Relaxed point defects in BaNb7O9 (P4/mmm)

Each is one defect in a periodic cell, named by the atoms that it adds and removes. Nearby atoms may have rearranged, and its site needn't be the most stable one. Unless it was free, the lattice is the bulk crystal's, which may come from another functional.

One interstitial N atom (Ba5NNb35O45), relaxed in PBEsol with the lattice free:
86
Lattice="8.353 -4.1765 0 4.1765 8.353 0 0 0 12.4002" pbc="T T T"
O 2.088 2.085 0.015
O 8.359 -2.093 1.969
O 2.089 0.002 1.969
O 6.265 -0.004 1.98
Nb 2.088 2.085 2.003
O 4.171 2.086 1.969
O 8.351 2.089 1.978
O 2.087 4.167 1.969
O 6.269 4.175 1.978
O 10.437 4.171 1.978
O 4.176 6.261 1.98
O 8.355 6.257 1.978
Nb 6.275 -2.096 2.057
Nb 6.254 2.089 2.057
Nb 10.437 2.074 2.057
Nb 6.269 6.272 2.057
Nb 8.249 -2.094 4.072
Nb 2.09 -0.108 4.072
O 4.18 -0.005 4.133
Nb 6.265 -0.004 4.072
O 8.349 -0.002 4.133
Nb 10.439 0.101 4.072
Nb 4.28 2.087 4.072
Nb 8.352 2.086 4.069
O 4.178 4.176 4.133
Nb 6.266 4.173 4.069
O 8.353 4.173 4.136
Nb 10.439 4.173 4.069
Nb 4.176 6.261 4.072
Nb 8.353 6.26 4.069
O 4.175 8.346 4.133
N 2.088 2.085 4.188
Nb 6.269 -2.099 6.196
O 8.346 -2.095 6.215
O 2.092 -0.011 6.215
O 6.265 -0.004 6.199
O 10.437 0.004 6.215
O 4.184 2.088 6.215
Nb 6.26 2.092 6.196
O 8.35 2.085 6.194
Nb 10.434 2.08 6.196
O 6.265 4.176 6.194
O 10.441 4.17 6.194
O 4.176 6.261 6.199
Nb 6.271 6.266 6.196
O 8.356 6.261 6.194
Nb 2.088 2.085 6.335
Nb 8.35 -2.094 8.33
Nb 2.09 -0.007 8.33
O 4.178 -0.005 8.264
Nb 6.265 -0.004 8.327
O 8.351 -0.002 8.264
Nb 10.439 -0.001 8.33
Nb 4.179 2.087 8.33
Nb 8.339 2.089 8.319
O 4.178 4.175 8.264
Nb 6.269 4.187 8.319
O 8.353 4.173 8.252
Nb 10.436 4.159 8.319
Nb 4.176 6.261 8.327
Nb 8.367 6.257 8.319
O 4.175 8.348 8.264
Nb 6.265 -2.095 10.314
Nb 2.088 2.085 10.306
Nb 6.265 2.088 10.314
Nb 10.438 2.085 10.314
Nb 6.268 6.261 10.314
O 8.351 -2.094 10.414
O 2.091 -0.006 10.414
O 6.265 -0.004 10.41
O 10.439 -0.001 10.414
O 4.179 2.087 10.414
O 8.349 2.087 10.406
O 6.267 4.177 10.406
O 10.439 4.169 10.406
O 4.176 6.261 10.41
O 8.357 6.259 10.406
O 6.261 -2.086 12.387
Ba 4.199 -0.025 12.377
Ba 8.331 0.018 12.377
O 6.268 2.079 12.387
O 10.447 2.088 12.387
Ba 4.198 4.195 12.377
Ba 8.353 4.173 12.395
Ba 12.508 4.151 12.377
O 6.259 6.258 12.387
